Relaxed surfaces of Na2CuIn3Hf3S12 (P-1)

Miller indices refer to the conventional cell with roughly a = 7.5 Å, b = 9.9 Å, c = 13.9 Å, alpha = 69.3°, beta = 74.5°, gamma = 79.1°. A slab's termination, or an adsorbate's site, needn't be the most stable one. Unless it was free, the lattice is the bulk crystal's, which may come from another functional.

A (001) slab with CO added as an adsorbate (1 C, 2 Cu, 6 Hf, 6 In, 4 Na, 1 O and 24 S atoms), relaxed in r2SCAN+rVV10 with the first 23 atoms held:
44
Lattice="7.438 0 0 1.8467 9.6921 0 0 0 26.4585" pbc="T T F"
Cu 4.687 4.904 6.553
S 4.66 2.739 7.046
S 0.943 2.801 7.081
S 2.819 5.955 7.149
S 6.529 5.957 7.203
S 4.708 9.082 7.2
S 8.367 9.1 7.267
In 0.974 0.534 8.543
Hf 6.528 3.729 8.493
Hf 2.796 3.751 8.468
Hf 4.639 7.005 8.585
In 4.687 0.437 8.682
In 8.422 7.12 8.826
S 2.825 1.685 9.999
S 0.936 4.809 9.981
S 4.644 4.783 9.959
S 6.558 1.711 10.061
S 2.918 8.022 10.201
S 6.443 7.969 10.246
Na 1.146 2.895 11.979
Na 6.364 5.773 11.98
Na 4.678 9.18 11.979
Na 8.397 9.18 11.979
S 1.069 0.697 13.715
S 4.602 0.645 13.758
S 8.399 6.959 13.9
S 2.875 3.885 13.991
S 6.583 3.857 13.971
S 4.691 6.984 13.958
In 6.532 1.554 15.144
In 2.831 8.229 15.287
Hf 2.879 1.68 15.362
In 6.542 8.133 15.413
Hf 1.003 4.931 15.461
Hf 4.714 4.91 15.482
S 1.015 2.725 16.741
S 8.432 9.261 16.699
S 4.675 2.727 16.793
S 4.659 9.287 16.755
S 2.858 5.89 16.898
S 6.575 5.858 16.868
Cu 2.819 3.734 17.784
C 2.837 3.628 19.617
O 2.856 3.548 20.744

A (001) slab (2 Cu, 6 Hf, 6 In, 4 Na and 24 S atoms), relaxed in r2SCAN+rVV10 with the first 23 atoms held:
42
Lattice="7.438 0 0 1.8467 9.6921 0 0 0 26.4585" pbc="T T F"
Cu 4.687 4.904 6.553
S 4.66 2.739 7.046
S 0.943 2.801 7.081
S 2.819 5.955 7.149
S 6.529 5.957 7.203
S 4.708 9.082 7.2
S 8.367 9.1 7.267
In 0.974 0.534 8.543
Hf 6.528 3.729 8.493
Hf 2.796 3.751 8.468
Hf 4.639 7.005 8.585
In 4.687 0.437 8.682
In 8.422 7.12 8.826
S 2.825 1.685 9.999
S 0.936 4.809 9.981
S 4.644 4.783 9.959
S 6.558 1.711 10.061
S 2.918 8.022 10.201
S 6.443 7.969 10.246
Na 1.146 2.895 11.979
Na 6.364 5.773 11.98
Na 4.678 9.18 11.979
Na 8.397 9.18 11.979
S 1.065 0.694 13.709
S 4.595 0.642 13.758
S 8.39 6.954 13.891
S 2.864 3.88 13.998
S 6.573 3.858 13.975
S 4.683 6.98 13.956
In 6.527 1.546 15.134
In 2.823 8.226 15.275
Hf 2.869 1.657 15.369
In 6.534 8.129 15.412
Hf 0.98 4.941 15.458
Hf 4.715 4.913 15.487
S 0.978 2.709 16.749
S 8.426 9.253 16.69
S 4.689 2.71 16.806
S 4.649 9.273 16.757
S 2.848 5.925 16.909
S 6.567 5.865 16.876
Cu 2.821 3.761 17.396
